Relaxed structures: R-3m Ge4As2Te7(0001) on F-43m InP(111)B

4 cells of Ge4As2Te7(0001) on 4 of InP(111)B, with [11-20] along [10-1]; the film is strained by +0.5% and +0.5% in the plane and −0.1% along its normal. The learned potential PET-MAD placed the film on the substrate, for up to three pairs of terminations. DFT then relaxed up to 6 Å on each side of the interface, with the rest of the substrate held and the rest of the film rigid, and the same atoms of each slab alone.

The interface (8 As, 16 Ge, 28 In, 28 P and 28 Te atoms), relaxed in r2SCAN+rVV10:
108
Lattice="8.3241 0 0 -4.162 7.2089 0 0 0 60.48" pbc="T T F"
In 4.173 2.575 7.941
In -2.222 5.916 7.94
In 2.248 5.921 7.939
P 0.015 0.289 8.056
P -1.818 3.456 8.055
P 1.844 3.461 8.052
P 0.013 7.205 8.124
In 0.009 0.018 10.644
In -2.058 3.595 10.644
In 2.071 3.595 10.641
In 0.01 7.208 10.734
P 2.083 1.206 11.532
P 6.259 1.204 11.533
P 0.007 4.796 11.532
P 4.169 4.805 11.513
In 2.081 1.202 14.072
In 6.243 1.202 14.072
In 0 4.806 14.072
In 4.162 4.806 14.072
P 0 2.403 14.922
P 4.162 2.403 14.922
P -2.081 6.007 14.922
P 2.081 6.007 14.922
In 0 2.403 17.471
In 4.162 2.403 17.471
In -2.081 6.007 17.471
In 2.081 6.007 17.471
P 0 0 18.32
P 4.162 0 18.32
P -2.081 3.604 18.32
P 2.081 3.604 18.32
In 0 0 20.869
In 4.162 0 20.869
In -2.081 3.604 20.869
In 2.081 3.604 20.869
P 2.081 1.202 21.719
P 6.243 1.202 21.719
P 0 4.806 21.719
P 4.162 4.806 21.719
In 2.081 1.202 24.267
In 6.243 1.202 24.267
In 0 4.806 24.267
In 4.162 4.806 24.267
P -0.006 2.406 25.049
P 4.167 2.405 25.058
P -2.08 6.001 25.057
P 2.076 6.009 25.281
In -0.147 2.482 27.573
In 4.283 2.484 27.586
In -2.095 5.851 27.583
In 2.045 6.019 27.969
P 0.1 0.061 28.496
P 4.003 0.085 28.544
P 2.071 3.474 28.503
P 6.236 3.603 28.752
In 2.01 1.229 29.885
Te 2.162 5.939 31.91
Te 0.054 2.353 31.957
Te 4.243 2.358 31.967
Te -2.021 5.932 31.965
As 2.049 3.609 33.421
As 4.13 7.205 33.418
As 4.093 0.018 33.462
As 6.132 3.643 33.649
Te 2.164 1.132 35.338
Te 6.312 1.152 35.346
Te 0.063 4.742 35.347
Te 4.228 4.747 35.352
Ge 0.028 2.367 37.016
Ge 4.19 2.367 37.016
Ge -2.053 5.972 37.016
Ge 2.109 5.972 37.016
Te -2.054 3.568 38.812
Te 2.108 3.568 38.812
Te -4.135 7.173 38.812
Te 0.027 7.173 38.812
Ge 2.108 1.166 40.522
Ge 6.271 1.166 40.522
Ge 0.027 4.77 40.522
Ge 4.189 4.77 40.522
Te 0.027 2.367 42.283
Te 4.189 2.367 42.283
Te -2.054 5.971 42.283
Te 2.108 5.971 42.283
Ge -2.054 3.569 44.043
Ge 2.108 3.569 44.043
Ge -4.135 7.174 44.043
Ge 0.027 7.174 44.043
Te 2.108 1.166 45.754
Te 6.27 1.166 45.754
Te 0.027 4.77 45.754
Te 4.189 4.77 45.754
Ge 0.027 2.368 47.549
Ge 4.189 2.368 47.549
Ge -2.054 5.972 47.549
Ge 2.108 5.972 47.549
Te -2.049 3.57 49.207
Te 2.113 3.57 49.207
Te -4.13 7.175 49.207
Te 0.032 7.175 49.207
As 2.108 1.167 51.036
As 6.27 1.167 51.036
As 0.027 4.771 51.036
As 4.189 4.771 51.036
Te 0.028 2.367 52.562
Te 4.19 2.367 52.562
Te -2.053 5.972 52.562
Te 2.109 5.972 52.562

The strained slab of R-3m Ge4As2Te7(0001) alone (8 As, 16 Ge and 28 Te atoms), relaxed in r2SCAN+rVV10:
52
Lattice="8.3241 0 0 -4.162 7.2089 0 0 0 33.6" pbc="T T F"
Te 0.046 2.348 6.49
Te 4.209 2.348 6.493
Te -2.034 5.952 6.492
Te 2.127 5.952 6.49
As 4.08 0.02 7.999
As 8.241 0.021 7.998
As 1.997 3.626 7.998
As 6.161 3.625 7.999
Te 2.141 1.138 9.849
Te 6.303 1.138 9.85
Te 0.06 4.742 9.85
Te 4.222 4.743 9.849
Ge 0.004 2.373 11.533
Ge 4.166 2.373 11.533
Ge -2.077 5.977 11.533
Ge 2.085 5.977 11.533
Te 2.085 3.573 13.329
Te 6.247 3.573 13.329
Te 0.004 7.178 13.329
Te 4.166 7.178 13.329
Ge 2.085 1.171 15.039
Ge 6.247 1.171 15.039
Ge 0.004 4.776 15.039
Ge 4.166 4.776 15.039
Te 0.004 2.372 16.8
Te 4.166 2.372 16.8
Te -2.077 5.976 16.8
Te 2.085 5.976 16.8
Ge 2.085 3.574 18.56
Ge 6.247 3.574 18.56
Ge 0.004 7.179 18.56
Ge 4.166 7.179 18.56
Te 2.084 1.171 20.271
Te 6.247 1.171 20.271
Te 0.004 4.775 20.271
Te 4.165 4.775 20.271
Ge 0.003 2.373 22.066
Ge 4.165 2.373 22.066
Ge -2.078 5.977 22.066
Ge 2.084 5.977 22.066
Te 2.089 3.575 23.723
Te 6.251 3.575 23.723
Te 0.008 7.18 23.723
Te 4.17 7.18 23.723
As 2.084 1.172 25.552
As 6.247 1.172 25.552
As 0.003 4.776 25.552
As 4.165 4.776 25.552
Te 0.005 2.373 27.079
Te 4.167 2.373 27.079
Te -2.076 5.977 27.079
Te 2.086 5.977 27.079

The interface (8 As, 16 Ge, 28 In, 28 P and 28 Te atoms), relaxed in r2SCAN+rVV10:
108
Lattice="8.3241 0 0 -4.162 7.2089 0 0 0 60.48" pbc="T T F"
P -2.079 6.01 7.121
In -2.077 3.839 8.689
In -3.952 7.098 8.695
In -0.203 7.091 8.696
P 6.247 1.202 9.278
In 2.088 3.614 9.58
P 2.087 1.191 9.87
P -0.014 4.817 9.869
P 4.189 4.822 9.871
In 6.242 1.203 12.059
In 2.081 1.203 12.395
In 0.002 4.806 12.395
In 4.161 4.806 12.396
P 0 2.403 13.155
P 4.162 2.403 13.155
P -2.081 6.007 13.155
P 2.081 6.007 13.155
In 0 2.403 15.704
In 4.162 2.403 15.704
In -2.081 6.007 15.704
In 2.081 6.007 15.704
P 0 0 16.553
P 4.162 0 16.553
P -2.081 3.604 16.553
P 2.081 3.604 16.553
In 0 0 19.102
In 4.162 0 19.102
In -2.081 3.604 19.102
In 2.081 3.604 19.102
P 2.081 1.202 19.952
P 6.243 1.202 19.952
P 0 4.806 19.952
P 4.162 4.806 19.952
In 2.081 1.202 22.501
In 6.243 1.202 22.501
In 0 4.806 22.501
In 4.162 4.806 22.501
P 0 2.403 23.35
P 4.162 2.403 23.35
P -2.081 6.007 23.35
P 2.081 6.007 23.35
In -0.002 2.386 25.903
In 4.155 2.407 25.905
In -2.094 6.014 25.901
In 2.094 6.017 25.903
P -4.159 7.206 26.745
P -2.067 3.612 26.757
P 2.059 3.616 26.77
P 0.001 7.192 26.757
In 4.169 0.316 29.288
In 2.396 3.422 29.298
In 5.972 3.439 29.288
In -4.14 7.195 29.297
P 6.312 1.161 30.338
P 2.047 1.156 30.372
P 4.183 4.857 30.372
Te -2.042 5.985 32.724
Te 4.135 2.419 32.79
Te -0.025 2.466 32.791
Te 2.014 5.998 32.793
As 4.064 0.024 34.231
As 6.175 3.678 34.229
As 1.988 3.658 34.305
As 8.178 0.083 34.367
Te 2.057 1.196 36.202
Te 6.258 1.193 36.19
Te -0.006 4.809 36.222
Te 4.155 4.831 36.201
Ge -0.034 2.424 37.843
Ge 4.128 2.424 37.843
Ge -2.115 6.028 37.843
Ge 2.047 6.028 37.843
Te 4.128 0.02 39.638
Te 8.29 0.02 39.638
Te 2.047 3.624 39.638
Te 6.209 3.624 39.638
Ge 2.047 1.222 41.349
Ge 6.209 1.222 41.349
Ge -0.034 4.827 41.349
Ge 4.128 4.827 41.349
Te -0.034 2.423 43.11
Te 4.128 2.423 43.11
Te -2.116 6.027 43.11
Te 2.046 6.027 43.11
Ge 4.128 0.021 44.87
Ge 8.29 0.021 44.87
Ge 2.047 3.625 44.87
Ge 6.209 3.625 44.87
Te 2.046 1.222 46.581
Te 6.208 1.222 46.581
Te -0.035 4.826 46.581
Te 4.127 4.826 46.581
Ge -0.035 2.424 48.376
Ge 4.127 2.424 48.376
Ge -2.116 6.028 48.376
Ge 2.046 6.028 48.376
Te 4.132 0.022 50.033
Te 8.294 0.022 50.033
Te 2.051 3.626 50.033
Te 6.213 3.626 50.033
As 2.046 1.223 51.862
As 6.208 1.223 51.862
As -0.035 4.827 51.862
As 4.127 4.827 51.862
Te -0.033 2.424 53.389
Te 4.129 2.424 53.389
Te -2.114 6.028 53.389
Te 2.048 6.028 53.389
